Relaxed structures: monolayer ZrSe3 on NbC(100)

The learned potential PET-MAD placed the sheet on the contact. DFT then relaxed the sheet and the contact's outer planes.

The sheet on a slab of the contact (C48Nb48Se36Zr12), relaxed in r2SCAN+rVV10:
144
Lattice="7.5221 5.4483 0 -7.5221 10.8965 0 0 0 29.937" pbc="T T F"
C 0 0 7.05
C 3.761 2.724 7.05
C 0.627 3.178 7.05
C -2.507 3.632 7.05
C 4.388 5.902 7.05
C 1.254 6.356 7.05
C -1.881 6.81 7.05
C -5.015 7.264 7.05
C 1.881 9.534 7.05
C -1.254 9.989 7.05
C -4.388 10.443 7.05
C -0.627 13.167 7.05
Nb 1.881 1.362 7.211
Nb -1.254 1.816 7.211
Nb 5.642 4.086 7.211
Nb 2.507 4.54 7.211
Nb -0.627 4.994 7.211
Nb -3.761 5.448 7.211
Nb 3.134 7.718 7.211
Nb 0 8.172 7.211
Nb -3.134 8.626 7.211
Nb -6.268 9.08 7.211
Nb 0.627 11.351 7.211
Nb -2.507 11.805 7.211
C 1.881 1.362 9.245
C -1.254 1.816 9.245
C 5.642 4.086 9.245
C 2.507 4.54 9.245
C -0.627 4.994 9.245
C -3.761 5.448 9.245
C 3.134 7.718 9.245
C 0 8.172 9.245
C -3.134 8.626 9.245
C -6.268 9.08 9.245
C 0.627 11.351 9.245
C -2.507 11.805 9.245
Nb 0 0 9.373
Nb 3.761 2.724 9.373
Nb 0.627 3.178 9.373
Nb -2.507 3.632 9.373
Nb 4.388 5.902 9.373
Nb 1.254 6.356 9.373
Nb -1.881 6.81 9.373
Nb -5.015 7.264 9.373
Nb 1.881 9.534 9.373
Nb -1.254 9.989 9.373
Nb -4.388 10.443 9.373
Nb -0.627 13.167 9.373
Nb 1.881 1.362 11.486
Nb -1.254 1.816 11.486
Nb 5.642 4.086 11.486
Nb 2.507 4.54 11.486
Nb -0.627 4.994 11.486
Nb -3.761 5.448 11.486
Nb 3.134 7.718 11.486
Nb 0 8.172 11.486
Nb -3.134 8.626 11.486
Nb -6.268 9.08 11.486
Nb 0.627 11.351 11.486
Nb -2.507 11.805 11.486
C 0 0 11.585
C 3.761 2.724 11.585
C 0.627 3.178 11.585
C -2.507 3.632 11.585
C 4.388 5.902 11.585
C 1.254 6.356 11.585
C -1.881 6.81 11.585
C -5.015 7.264 11.585
C 1.881 9.534 11.585
C -1.254 9.989 11.585
C -4.388 10.443 11.585
C -0.627 13.167 11.585
Nb 0.001 0 13.623
Nb 3.762 2.724 13.625
Nb 4.409 5.914 13.642
Nb -4.408 10.431 13.64
Nb -0.651 13.151 13.649
C 1.881 1.362 13.73
C -1.22 1.832 13.723
Nb 0.652 3.194 13.651
Nb -2.485 3.643 13.682
C 5.643 4.087 13.73
C 2.544 4.562 13.724
Nb 1.279 6.377 13.683
Nb -1.883 6.811 13.695
C 3.166 7.731 13.74
C -3.167 8.614 13.739
Nb 1.88 9.533 13.695
Nb -1.281 9.968 13.682
C 0.595 11.334 13.748
C -2.543 11.783 13.723
Nb 2.484 12.702 13.681
C 1.221 14.514 13.722
C -0.597 5.01 13.75
C -0.001 8.172 13.753
C 3.76 10.896 13.767
Se -1.979 3.926 16.575
Se 1.773 6.713 16.596
Se -1.914 6.857 16.567
Se 1.876 9.484 16.567
Se -1.815 9.63 16.599
Se 1.938 12.411 16.575
Se 1.766 3.979 16.682
Se 5.561 6.78 16.737
Se -5.611 9.557 16.744
Se -1.816 12.354 16.689
Se 1.872 1.371 16.844
Se 5.599 4.069 16.843
Zr -0.022 8.17 18.119
Zr 3.69 8.117 18.179
Zr -3.733 8.223 18.178
Zr -0.049 2.683 18.259
Zr 3.737 2.72 18.286
Zr 0.001 13.653 18.261
Se -0.049 5.424 19.209
Se 0.005 10.914 19.21
Se 3.739 10.894 19.179
Se 3.7 5.428 19.266
Se 7.498 5.444 19.3
Se -3.747 10.909 19.266
Se -5.606 8.174 20.206
Se -1.866 8.179 20.156
Se 1.821 8.16 20.156
Se 5.561 8.163 20.206
Se 1.835 2.724 20.265
Se -1.883 13.614 20.266
Zr -1.922 5.442 21.165
Zr 1.818 5.44 21.213
Zr 5.597 5.442 21.243
Zr -5.645 10.895 21.243
Zr -1.864 10.898 21.213
Zr 1.877 10.896 21.165
Se -0.065 4.276 22.829
Se -3.783 6.621 22.805
Se -0.065 6.627 22.819
Se 3.7 6.63 22.847
Se -3.747 9.708 22.847
Se 0.02 9.711 22.82
Se 3.738 9.718 22.805
Se 0.019 12.062 22.829
Se -0.023 1.172 22.862
Se 3.7 4.279 22.858
Se -3.747 12.059 22.857
Se -0.025 15.166 22.863

The sheet on a slab of the contact (C60Nb60Se36Zr12), relaxed in r2SCAN+rVV10:
168
Lattice="7.5221 5.4483 0 -7.5221 10.8965 0 0 0 32.1768" pbc="T T F"
C 1.881 1.362 7.047
C -1.254 1.816 7.047
C 5.642 4.086 7.047
C 2.507 4.54 7.047
C -0.627 4.994 7.047
C -3.761 5.448 7.047
C 3.134 7.718 7.047
C 0 8.172 7.047
C -3.134 8.626 7.047
C -6.268 9.08 7.047
C 0.627 11.351 7.047
C -2.507 11.805 7.047
Nb 0 0 7.211
Nb 3.761 2.724 7.211
Nb 0.627 3.178 7.211
Nb -2.507 3.632 7.211
Nb 4.388 5.902 7.211
Nb 1.254 6.356 7.211
Nb -1.881 6.81 7.211
Nb -5.015 7.264 7.211
Nb 1.881 9.534 7.211
Nb -1.254 9.989 7.211
Nb -4.388 10.443 7.211
Nb -0.627 13.167 7.211
C 0 0 9.296
Nb 1.881 1.362 9.329
Nb -1.254 1.816 9.329
C 3.761 2.724 9.296
C 0.627 3.178 9.296
C -2.507 3.632 9.296
Nb 5.642 4.086 9.329
Nb 2.507 4.54 9.329
Nb -0.627 4.994 9.329
Nb -3.761 5.448 9.329
C 4.388 5.902 9.296
C 1.254 6.356 9.296
C -1.881 6.81 9.296
C -5.015 7.264 9.296
Nb 3.134 7.718 9.329
Nb 0 8.172 9.329
Nb -3.134 8.626 9.329
Nb -6.268 9.08 9.329
C 1.881 9.534 9.296
C -1.254 9.989 9.296
C -4.388 10.443 9.296
Nb 0.627 11.351 9.329
Nb -2.507 11.805 9.329
C -0.627 13.167 9.296
Nb 0 0 11.55
C 1.881 1.362 11.544
C -1.254 1.816 11.544
Nb 3.761 2.724 11.55
Nb 0.627 3.178 11.55
Nb -2.507 3.632 11.55
C 5.642 4.086 11.544
C 2.507 4.54 11.544
C -0.627 4.994 11.544
C -3.761 5.448 11.544
Nb 4.388 5.902 11.55
Nb 1.254 6.356 11.55
Nb -1.881 6.81 11.55
Nb -5.015 7.264 11.55
C 3.134 7.718 11.544
C 0 8.172 11.544
C -3.134 8.626 11.544
C -6.268 9.08 11.544
Nb 1.881 9.534 11.55
Nb -1.254 9.989 11.55
Nb -4.388 10.443 11.55
C 0.627 11.351 11.544
C -2.507 11.805 11.544
Nb -0.627 13.167 11.55
C 0 0 13.789
Nb 1.881 1.362 13.778
Nb -1.254 1.816 13.778
C 3.761 2.724 13.789
C 0.627 3.178 13.789
C -2.507 3.632 13.789
Nb 5.642 4.086 13.778
Nb 2.507 4.54 13.778
Nb -0.627 4.994 13.778
Nb -3.761 5.448 13.778
C 4.388 5.902 13.789
C 1.254 6.356 13.789
C -1.881 6.81 13.789
C -5.015 7.264 13.789
Nb 3.134 7.718 13.778
Nb 0 8.172 13.778
Nb -3.134 8.626 13.778
Nb -6.268 9.08 13.778
C 1.881 9.534 13.789
C -1.254 9.989 13.789
C -4.388 10.443 13.789
Nb 0.627 11.351 13.778
Nb -2.507 11.805 13.778
C -0.627 13.167 13.789
Nb 0 0 15.88
Nb 3.761 2.724 15.882
Nb 0.657 3.196 15.909
Nb -2.48 3.646 15.942
Nb 4.412 5.913 15.9
Nb 1.287 6.382 15.946
Nb -1.287 9.964 15.946
Nb -4.412 10.432 15.9
Nb 2.479 12.7 15.942
Nb -0.657 13.149 15.909
C 1.88 1.362 16.006
C -1.221 1.834 15.989
C 5.642 4.086 16.006
C 2.546 4.566 15.993
C -0.598 5.012 16.016
C -3.761 5.449 16.034
Nb -1.884 6.808 15.96
C 3.166 7.732 16.005
C -0.001 8.173 16.015
C -3.166 8.613 16.004
Nb 1.883 9.538 15.959
C 0.597 11.333 16.015
C -2.546 11.778 15.992
C 1.221 14.511 15.988
Se -1.974 3.927 18.818
Se 1.777 6.709 18.836
Se -1.903 6.861 18.811
Se 1.887 9.49 18.81
Se -1.793 9.648 18.835
Se 1.958 12.427 18.817
Se 1.777 3.987 18.926
Se -1.797 12.368 18.924
Se 5.576 6.79 18.984
Se -5.596 9.566 18.983
Se 1.889 1.38 19.095
Se 5.612 4.078 19.096
Zr 3.697 8.122 20.419
Zr -3.714 8.235 20.416
Zr -0.009 8.178 20.354
Zr -0.036 2.693 20.505
Zr 3.751 2.729 20.534
Zr 0.017 13.663 20.504
Se 0.018 10.926 21.45
Se 3.752 10.902 21.419
Se -0.036 5.431 21.451
Se 3.713 5.437 21.509
Se 7.512 5.454 21.544
Se -3.732 10.919 21.508
Se -5.589 8.184 22.446
Se -1.85 8.188 22.395
Se 1.831 8.168 22.396
Se 5.571 8.173 22.448
Se 1.848 2.732 22.512
Se -1.868 13.624 22.511
Zr -1.91 5.45 23.405
Zr 1.891 10.907 23.404
Zr 1.829 5.448 23.455
Zr 5.611 5.452 23.488
Zr -5.63 10.903 23.487
Zr -1.849 10.908 23.454
Se -3.769 6.629 25.046
Se 3.749 9.727 25.045
Se -0.009 1.181 25.105
Se -0.055 4.286 25.073
Se 3.713 4.29 25.103
Se -0.053 6.637 25.06
Se 3.712 6.641 25.088
Se -3.731 9.715 25.087
Se 0.033 9.719 25.058
Se -3.732 12.066 25.101
Se 0.035 12.07 25.072
Se -0.01 15.175 25.105
